Relaxed structures from a DFT study of these cases:
- solid In2(C4H10N2O2)(iPr)4 (C4H10N2O2 has SMILES CN([O-])CCN(C)[O-]); molecular crystal, 2 formula units per primitive cell, hypothetical packing copied from the Ga analogue
- gaseous In2(C4H10N2O2)(iPr)4 (C4H10N2O2 has SMILES CN([O-])CCN(C)[O-]); 2 formula units per primitive cell, hypothetical packing copied from the Ga analogue

They can include metastable forms, forms that only their symmetry keeps from distorting, and reference structures, such as a clean host or a free molecule. Many lattices were held, and may come from another functional.

The crystal (InC8H19NO), relaxed in rev-vdW-DF2 with the lattice free:
{"group": "P-1", "cell": {"a": 9.755, "b": 10.082, "c": 12.956, "alpha": 102.51, "beta": 107.98, "gamma": 105.08}, "sites": [["C", "2i", 0.0123, 0.6545, 0.8229], ["C", "2i", 0.0457, 0.7803, 0.499], ["C", "2i", 0.0973, 0.8515, 0.6279], ["C", "2i", 0.0976, 0.4594, 0.2936], ["C", "2i", 0.107, 0.8389, 0.215], ["C", "2i", 0.1314, 0.9076, 0.9379], ["C", "2i", 0.2174, 0.9957, 0.2775], ["C", "2i", 0.2258, 0.9994, 0.6718], ["C", "2i", 0.2732, 0.4826, 0.9643], ["C", "2i", 0.2985, 0.5523, 0.089], ["C", "2i", 0.3199, 0.5563, 0.6867], ["C", "2i", 0.3516, 0.0096, 0.3834], ["C", "2i", 0.3622, 0.6039, 0.42], ["C", "2i", 0.427, 0.7011, 0.1428], ["C", "2i", 0.4749, 0.8011, 0.8432], ["C", "2i", 0.4755, 0.6805, 0.7487], ["H", "2i", 0.0012, 0.1534, 0.5499], ["H", "2i", 0.0069, 0.6132, 0.8947], ["H", "2i", 0.0172, 0.8277, 0.1337], ["H", "2i", 0.0437, 0.3284, 0.5333], ["H", "2i", 0.0491, 0.796, 0.2681], ["H", "2i", 0.0555, 0.4454, 0.3621], ["H", "2i", 0.1003, 0.5668, 0.2858], ["H", "2i", 0.1089, 0.008, 0.9658], ["H", "2i", 0.13, 0.676, 0.8249], ["H", "2i", 0.1423, 0.7801, 0.6719], ["H", "2i", 0.1442, 0.7684, 0.4773], ["H", "2i", 0.1695, 0.8706, 0.0128], ["H", "2i", 0.1695, 0.7666, 0.1932], ["H", "2i", 0.1754, 0.3789, 0.9224], ["H", "2i", 0.1884, 0.0757, 0.6301], ["H", "2i", 0.19, 0.5649, 0.0915], ["H", "2i", 0.2218, 0.9271, 0.903], ["H", "2i", 0.2262, 0.5972, 0.6511], ["H", "2i", 0.2505, 0.5551, 0.9133], ["H", "2i", 0.2624, 0.0376, 0.2179], ["H", "2i", 0.2667, 0.0518, 0.7651], ["H", "2i", 0.288, 0.4998, 0.7445], ["H", "2i", 0.3122, 0.9731, 0.4472], ["H", "2i", 0.318, 0.4747, 0.6137], ["H", "2i", 0.3201, 0.6303, 0.4891], ["H", "2i", 0.3271, 0.9892, 0.6535], ["H", "2i", 0.3662, 0.6876, 0.3775], ["H", "2i", 0.3758, 0.4609, 0.9573], ["H", "2i", 0.3862, 0.8471, 0.8078], ["H", "2i", 0.4012, 0.7763, 0.0947], ["H", "2i", 0.4137, 0.1082, 0.1148], ["H", "2i", 0.4176, 0.9419, 0.3601], ["H", "2i", 0.4332, 0.1221, 0.4266], ["H", "2i", 0.4461, 0.7546, 0.2324], ["H", "2i", 0.4495, 0.7614, 0.9107], ["H", "2i", 0.4622, 0.3068, 0.8571], ["H", "2i", 0.478, 0.5994, 0.4577], ["H", "2i", 0.493, 0.2731, 0.3142], ["In", "2i", 0.0949, 0.1415, 0.3169], ["In", "2i", 0.3377, 0.4, 0.1852], ["N", "2i", 0.0112, 0.2044, 0.1518], ["N", "2i", 0.2582, 0.4616, 0.3344], ["O", "2i", 0.1267, 0.213, 0.1034], ["O", "2i", 0.2703, 0.3567, 0.3935]]}

A free molecule (16 C, 38 H, 2 In, 2 N and 2 O atoms), relaxed in rev-vdW-DF2:
60
pbc="F F F"
H 1.103 -0.646 -3.263
H 0.584 -2.242 -3.855
H 2.297 -1.95 -3.49
H 2.31 -3.979 -1.916
H 0.582 -4.297 -2.178
H 1.201 -4.052 -0.528
H -4.2 -4.083 -0.916
H -2.644 -4.216 -0.063
H -2.69 -4.229 -1.838
H -4.834 -1.903 -2.138
H -3.361 -2.025 -3.121
H -3.678 -0.543 -2.195
H 0.919 4.809 3.344
H 0.558 4.678 1.606
H 2.195 4.338 2.204
H 1.287 2.687 4.762
H 2.604 2.192 3.68
H 1.256 1.079 3.988
H 3.463 2.703 -2.355
H 3.357 3.426 -0.737
H 1.916 3.363 -1.778
H 4.356 0.478 -1.432
H 3.482 -0.368 -0.13
H 4.342 1.152 0.21
H 0.283 -2.941 1.782
H -1.488 -2.818 2.079
H -0.309 -2.017 3.196
H -2.482 2.635 -1.131
H -0.765 3.048 -1.425
H -1.522 3.483 0.149
H -1.078 0.362 2.715
H -2.424 -0.689 2.193
H -2.889 0.515 0.221
H -2.455 1.768 1.417
H 1.741 -1.664 -1.044
H -3.443 -1.833 -0.04
H -0.326 2.666 2.828
H 1.869 0.866 -1.627
O -0.947 0.571 -1.254
O 0.765 -0.531 1.388
C 1.265 -1.73 -3.152
C 1.292 -3.709 -1.572
C -3.138 -3.769 -0.941
C -3.758 -1.642 -2.165
C 1.123 4.214 2.432
C 1.512 2.139 3.827
C 2.811 2.801 -1.464
C 3.722 0.628 -0.537
C -0.522 -2.292 2.148
C -1.488 2.737 -0.661
C -1.548 -0.122 1.837
C -2.061 0.92 0.832
C 1.053 -2.206 -1.714
C -3.013 -2.244 -0.973
C 0.762 2.742 2.638
C 2.467 1.427 -0.89
N -0.557 -1.087 1.304
N -1.049 1.442 -0.116
In -0.904 -1.57 -0.957
In 1.094 1.528 0.816

A free molecule (16 C, 38 H, 2 In, 2 N and 2 O atoms), relaxed in rev-vdW-DF2:
60
pbc="F F F"
H 3.202 3.258 0.542
H 2.648 3.524 2.211
H 2.137 4.632 0.923
H -1.016 2.621 1.454
H -0.326 4.27 1.442
H 0.065 3.161 2.769
H 3.751 -2.188 3.476
H 3.266 -2.24 1.766
H 2.032 -2.251 3.052
H 3.464 -0.08 4.849
H 1.723 -0.025 4.52
H 2.738 1.382 4.14
H -3.322 -1.285 -3.88
H -3.54 -3.016 -3.553
H -1.915 -2.368 -3.878
H -3.931 -1.473 -0.104
H -4.715 -2.524 -1.314
H -4.562 -0.782 -1.613
H 1.285 1.428 -2.464
H 0.699 2.736 -3.534
H 0.471 1.042 -4.001
H -2.994 2.213 -2.864
H -2.13 1.45 -4.218
H -1.813 3.148 -3.811
H -1.159 0.673 3.096
H -0.431 -0.888 3.612
H -2.092 -0.842 2.895
H 2.152 -2.53 -2.009
H 1.436 -1.211 -2.986
H 0.47 -2.694 -2.656
H -1.528 -2.236 0.873
H -0.215 -2.574 2.034
H 1.497 -2.581 0.429
H 0.107 -3.288 -0.44
H 0.861 2.743 -0.188
H 3.943 0.076 2.372
H -2.212 -2.775 -1.413
H -0.854 2.426 -1.577
O 1.694 -0.419 -0.632
O -1.373 0.179 0.651
C 2.338 3.567 1.152
C -0.113 3.208 1.68
C 3.002 -1.818 2.748
C 2.708 0.281 4.125
C -2.87 -2.153 -3.371
C -4.041 -1.655 -1.185
C 0.467 1.729 -3.136
C -2.019 2.152 -3.374
C -1.081 -0.398 2.872
C 1.217 -1.994 -2.25
C -0.487 -1.981 1.145
C 0.492 -2.366 0.026
C 1.097 2.71 0.889
C 2.963 -0.293 2.728
C -2.696 -1.892 -1.873
C -0.891 1.728 -2.431
N -0.496 -0.55 1.529
N 0.679 -1.35 -1.039
In 1.535 0.585 1.269
In -1.316 -0.204 -1.473
